Relaxed crystal structures

BP4S3I3 (P21/m), relaxed in r2SCAN+D4:
{"group": "P2_1/m", "cell": {"a": 6.735, "b": 11.09, "c": 8.968, "beta": 107.91}, "sites": [["B", "2e", 0.197, 0.25, 0.2958], ["P", "2e", 0.1678, 0.25, 0.8473], ["P", "2e", 0.2635, 0.25, 0.5244], ["P", "4f", 0.4666, 0.1473, 0.867], ["S", "2e", 1.0058, 0.25, 0.6058], ["S", "4f", 0.4388, 0.1024, 0.6334], ["I", "2e", 0.5066, 0.25, 0.2512], ["I", "4f", 0.0193, 0.0821, 0.2098]]}

P4S3I2 (P21/m), relaxed in r2SCAN+D4:
{"group": "P2_1/m", "cell": {"a": 6.642, "b": 11.232, "c": 7.365, "beta": 87.04}, "sites": [["P", "2e", 0.5417, 0.25, 0.4487], ["P", "2e", 0.1395, 0.25, 0.2245], ["P", "4f", 0.3287, 0.1032, 0.1038], ["S", "2e", 0.227, 0.25, 0.4962], ["S", "4f", 0.5797, 0.1022, 0.2717], ["I", "4f", 0.1195, 0.9383, 0.2346]]}

P4S5 (P21/m), relaxed in r2SCAN+D4:
{"group": "P2_1/m", "cell": {"a": 6.396, "b": 10.946, "c": 6.919, "beta": 120.4}, "sites": [["P", "2e", 0.1007, 0.25, 0.7316], ["P", "2e", 0.9478, 0.25, 0.1665], ["P", "4f", 0.5656, 0.1444, 0.6477], ["S", "2e", 0.2243, 0.25, 0.0819], ["S", "4f", 0.8496, 0.1047, 0.5844], ["S", "4f", 0.7082, 0.1047, 0.99]]}

(P4S3)(NH3) (P21/m), relaxed in r2SCAN+D4:
{"group": "P2_1/m", "cell": {"a": 6.15, "b": 7.336, "c": 9.58, "beta": 72.08}, "sites": [["P", "2e", 0.6253, 0.25, 0.923], ["P", "2e", 0.4108, 0.25, 0.6442], ["P", "4f", 0.7441, 0.0972, 0.5811], ["S", "2e", 0.3108, 0.25, 0.8752], ["S", "4f", 0.7862, 0.0314, 0.7849], ["N", "2e", 0.6836, 0.25, 0.3001], ["H", "2e", 0.543, 0.25, 0.2658], ["H", "4f", 0.7769, 0.1393, 0.2535]]}

PH3S (P-1), relaxed in r2SCAN+D4:
{"group": "P-1", "cell": {"a": 4.172, "b": 4.212, "c": 12.418, "alpha": 122.32, "beta": 123.67, "gamma": 61.12}, "sites": [["P", "2i", -0.0087, -0.2662, 0.145], ["S", "2i", -0.0152, -0.0049, 0.3455], ["H", "2i", 0.572, -0.1676, 0.0708], ["H", "2i", 0.038, 0.0503, 0.1476], ["H", "2i", 1.2585, 0.6937, 0.3856]]}

PH3S (P-1), relaxed in r2SCAN+rVV10:
{"group": "P-1", "cell": {"a": 4.128, "b": 4.176, "c": 12.387, "alpha": 121.75, "beta": 123.93, "gamma": 60.79}, "sites": [["P", "2i", -0.0065, -0.261, 0.148], ["S", "2i", -0.0242, 0.007, 0.3465], ["H", "2i", 0.5672, -0.1704, 0.0706], ["H", "2i", 0.0299, 0.0598, 0.1478], ["H", "2i", 0.2572, 0.7065, 0.3906]]}

P2H4S2 (C2/c), relaxed in r2SCAN+D4:
{"group": "C2/c", "cell": {"a": 7.67, "b": 5.517, "c": 12.637, "beta": 84.48}, "sites": [["P", "8f", 0.0244, 0.8251, 0.4144], ["S", "8f", 0.0932, 0.5403, 0.3043], ["H", "8f", 1.0063, 0.0159, 0.3412], ["H", "8f", 0.8432, 0.7739, 0.4322]]}

P2H4S (Cmcm), relaxed in r2SCAN+D4:
{"group": "Cmcm", "cell": {"a": 7.368, "b": 4.894, "c": 11.876}, "sites": [["P", "8f", 0, 0.1153, 0.105], ["H", "16h", 0.1419, 0.0615, 0.6389], ["S", "4c", 0, 0.3782, 0.25]]}

PH3S (P-1), relaxed in r2SCAN+D4:
{"group": "P-1", "cell": {"a": 4.259, "b": 4.271, "c": 12.306, "alpha": 123.06, "beta": 123.5, "gamma": 57.8}, "sites": [["P", "2i", -0.3335, 0.0299, 0.1442], ["S", "2i", 0.0267, -0.0172, 0.3453], ["H", "2i", 0.3053, 0.0258, 0.123], ["H", "2i", -0.4602, 0.445, 0.1841], ["H", "2i", 0.7702, 0.266, 0.4115]]}

P2H4S2 (C2/c), relaxed in r2SCAN+D4:
{"group": "C2/c", "cell": {"a": 9.115, "b": 5.047, "c": 12.311, "beta": 85.59}, "sites": [["P", "8f", 0.051, 0.8201, 0.4172], ["S", "8f", 0.0951, 0.5324, 0.2895], ["H", "8f", 0.1765, 0.9816, 0.3934], ["H", "8f", 0.115, 0.6694, 0.4983]]}

PH3S (P21/c), relaxed in r2SCAN+D4:
{"group": "P2_1/n", "cell": {"a": 4.29, "b": 6.209, "c": 11.457, "beta": 106.56}, "sites": [["P", "4e", -0.0425, 0.1888, 0.0647], ["S", "4e", -0.0972, 0.4366, 0.1878], ["H", "4e", 0.2634, 0.2586, 0.0555], ["H", "4e", 0.7792, 0.2905, -0.0448], ["H", "4e", 0.8022, 0.3022, 0.262]]}

PH3S (P-1), relaxed in r2SCAN+D4:
{"group": "P-1", "cell": {"a": 4.171, "b": 4.212, "c": 10.684, "alpha": 115.6, "beta": 104.73, "gamma": 61.08}, "sites": [["P", "2i", 0.8463, 0.7341, 0.1451], ["S", "2i", 0.6387, 0.996, 0.3455], ["H", "2i", 0.5011, 0.832, 0.0708], ["H", "2i", 0.8898, 1.0506, 0.1475], ["H", "2i", 0.8725, 0.6949, 0.3859]]}

(PH3S)(PH3Se) (P1), relaxed in r2SCAN+D4:
{"group": "P1", "cell": {"a": 4.245, "b": 4.244, "c": 10.855, "alpha": 116.19, "beta": 104.32, "gamma": 60.98}, "sites": [["P", "1a", 0.8463, 0.7341, 0.1405], ["S", "1a", 0.631, 0.9884, 0.3375], ["H", "1a", 0.5079, 0.8258, 0.0682], ["H", "1a", 0.8803, 0.0552, 0.1445], ["H", "1a", 0.8953, 0.7186, 0.3839], ["P", "1a", 0.1534, 0.2825, 0.8618], ["Se", "1a", 0.361, 1.0114, 0.6468], ["H", "1a", 0.4964, 0.162, 0.9296], ["H", "1a", 0.0993, 0.9674, 0.8518], ["H", "1a", 0.138, 0.3726, 0.6213]]}

(PH3S)(PH3Se) (P-1), relaxed in r2SCAN+D4:
{"group": "P-1", "cell": {"a": 8.471, "b": 4.222, "c": 10.908, "alpha": 116.1, "beta": 104.43, "gamma": 61.33}, "sites": [["P", "2i", 0.1725, 0.7282, 0.142], ["S", "2i", 0.0687, 0.9928, 0.3395], ["H", "2i", 0.0039, 0.8321, 0.0693], ["H", "2i", 0.1991, 0.041, 0.1471], ["H", "2i", 0.1763, 0.6848, 0.3755], ["P", "2i", 0.6762, 0.7223, 0.136], ["Se", "2i", 0.5769, 0.9852, 0.3503], ["H", "2i", 0.5034, 0.8361, 0.0696], ["H", "2i", 0.6988, 0.0436, 0.1449], ["H", "2i", 0.6992, 0.6314, 0.3781]]}

(PH3S)(PH3Se) (P-1), relaxed in r2SCAN+rVV10:
{"group": "P-1", "cell": {"a": 8.39, "b": 4.186, "c": 10.868, "alpha": 115.76, "beta": 104.75, "gamma": 61.08}, "sites": [["P", "2i", 0.1714, 0.7313, 0.1441], ["S", "2i", 0.0652, 0.9981, 0.341], ["H", "2i", 0.0008, 0.832, 0.0695], ["H", "2i", 0.1959, 0.0488, 0.1483], ["H", "2i", 0.1743, 0.6876, 0.3785], ["P", "2i", 0.6763, 0.7245, 0.1377], ["Se", "2i", 0.5738, 0.9935, 0.3513], ["H", "2i", 0.5015, 0.8343, 0.0691], ["H", "2i", 0.6966, 0.0505, 0.1453], ["H", "2i", 0.6963, 0.6371, 0.3815]]}

(PH3S)(PH3Se) (R3m), relaxed in r2SCAN+D4:
{"group": "R3m", "cell": {"a": 6.468, "c": 11.421}, "sites": [["P", "3a", 0, 0, 0], ["S", "3a", 0, 0, 0.172], ["P", "3a", 0, 0, 0.4925], ["Se", "3a", 0, 0, 0.6782], ["H", "9b", 0.1137, 0.8863, 0.9468], ["H", "9b", 0.1142, 0.8858, 0.44]]}

(PH3S)(PH3Se) (P21), relaxed in r2SCAN+D4:
{"group": "P2_1", "cell": {"a": 4.349, "b": 6.25, "c": 11.798, "beta": 108.07}, "sites": [["P", "2a", 0.6971, 0.185, 0.8206], ["S", "2a", 0.6395, 0.4328, 0.9385], ["H", "2a", -0.0033, 0.2586, 0.8121], ["H", "2a", 0.5104, 0.2817, 0.7124], ["H", "2a", 0.5479, 0.2993, 0.0117], ["P", "2a", 0.7772, 0.814, 0.6966], ["Se", "2a", 0.8298, 0.5465, 0.5702], ["H", "2a", 0.4715, 0.7452, 0.7016], ["H", "2a", 0.9522, 0.7094, 0.8038], ["H", "2a", 0.9249, 0.696, 0.4906]]}

PH3S (R3m), relaxed in r2SCAN+D4:
{"group": "R3m", "cell": {"a": 6.898, "c": 5.414}, "sites": [["P", "3a", 0, 0, 0], ["S", "3a", 0, 0, 0.3615], ["H", "9b", 0.107, 0.893, 0.8909]]}

PH3S (R3m), relaxed in r2SCAN+D4:
{"group": "R3m", "cell": {"a": 6.386, "c": 5.575}, "sites": [["P", "3a", 0, 0, 0], ["S", "3a", 0, 0, 0.3527], ["H", "9b", 0.8847, 0.1153, 0.8916]]}

PH3S (P-1), relaxed in r2SCAN+D4:
{"group": "P-1", "cell": {"a": 4.156, "b": 8.429, "c": 9.56, "alpha": 92.62, "beta": 93.2, "gamma": 62.06}, "sites": [["P", "2i", 0.8464, 0.7947, 0.1397], ["S", "2i", 0.6049, 0.8462, 0.339], ["H", "2i", 0.5083, 0.8648, 0.0637], ["H", "2i", 0.8768, 0.9548, 0.129], ["H", "2i", 0.8971, 0.7175, 0.4069], ["P", "2i", 0.8323, 0.3003, 0.153], ["S", "2i", 0.6304, 0.3219, 0.3566], ["H", "2i", 0.4943, 0.4001, 0.0797], ["H", "2i", 0.9049, 0.4484, 0.1695], ["H", "2i", 0.7248, 0.146, 0.3645]]}
